Relaxed surfaces of Ta2W2O11 (R-3m)

Miller indices refer to the conventional cell with roughly a = 5.7 Å, c = 24.5 Å. A slab's termination, or an adsorbate's site, needn't be the most stable one. Unless it was free, the lattice is the bulk crystal's, which may come from another functional.

A (0001) slab (22 O, 4 Ta and 4 W atoms), relaxed in r2SCAN+rVV10:
30
Lattice="5.6474 0 0 -2.8237 4.8908 0 0 0 32.5766" pbc="T T F"
O 0 0 7.536
W 0 0 9.233
O 0 1.695 9.836
O -1.356 4.043 9.836
O 1.356 4.043 9.836
Ta 0 3.261 11.132
O 2.824 0.003 12.12
O 1.414 2.444 12.12
O 4.233 2.444 12.12
Ta 2.824 1.63 13.112
O 1.458 0.842 14.402
O 4.189 0.842 14.402
O 2.824 3.207 14.402
W 0 0 15.012
O 0 3.261 15.841
O 0 0 16.736
W 0 3.261 17.564
O 2.824 0.054 18.174
O 1.458 2.419 18.174
O 4.189 2.419 18.174
Ta 2.824 1.63 19.464
O 1.414 0.817 20.456
O 4.233 0.817 20.456
O 2.824 3.258 20.456
Ta 0 0 21.444
O 0 1.565 22.74
O -1.468 4.108 22.74
O 1.468 4.108 22.74
W 0 3.261 23.343
O 0 3.261 25.041

A (0001) slab (33 O, 6 Ta and 6 W atoms), relaxed in r2SCAN+rVV10 with the first 17 atoms held:
45
Lattice="5.6474 0 0 -2.8237 4.8908 0 0 0 41.0088" pbc="T T F"
O 0 3.261 15.882
O 0 0 16.694
W 0 3.261 17.607
O 2.824 0.054 18.223
O 1.458 2.419 18.223
O 4.189 2.419 18.223
Ta 2.824 1.63 19.514
O 1.412 0.815 20.504
O 4.236 0.815 20.504
O 2.824 3.261 20.504
Ta 0 0 21.495
O 0 1.577 22.786
O -1.458 4.102 22.786
O 1.458 4.102 22.786
W 0 3.261 23.402
O 2.824 1.63 24.314
O 0 3.261 25.127
O 0 0 7.498
W 0 0 9.196
O 0 1.695 9.799
O -1.355 4.043 9.799
O 1.355 4.043 9.799
Ta 0 3.261 11.095
O 2.824 0.003 12.082
O 1.414 2.444 12.082
O 4.233 2.444 12.082
Ta 2.824 1.63 13.074
O 1.459 0.842 14.364
O 4.188 0.842 14.364
O 2.824 3.206 14.364
W 0 0 14.973
W 2.824 1.63 26.035
O 1.365 0.788 26.645
O 4.283 0.788 26.645
O 2.824 3.315 26.645
Ta 0 0 27.934
O 0 1.627 28.926
O -1.414 4.077 28.926
O 1.414 4.077 28.926
Ta 0 3.261 29.914
O -1.355 2.478 31.21
O 1.355 2.478 31.21
O 0 4.826 31.21
W 2.824 1.63 31.813
O 2.824 1.63 33.51
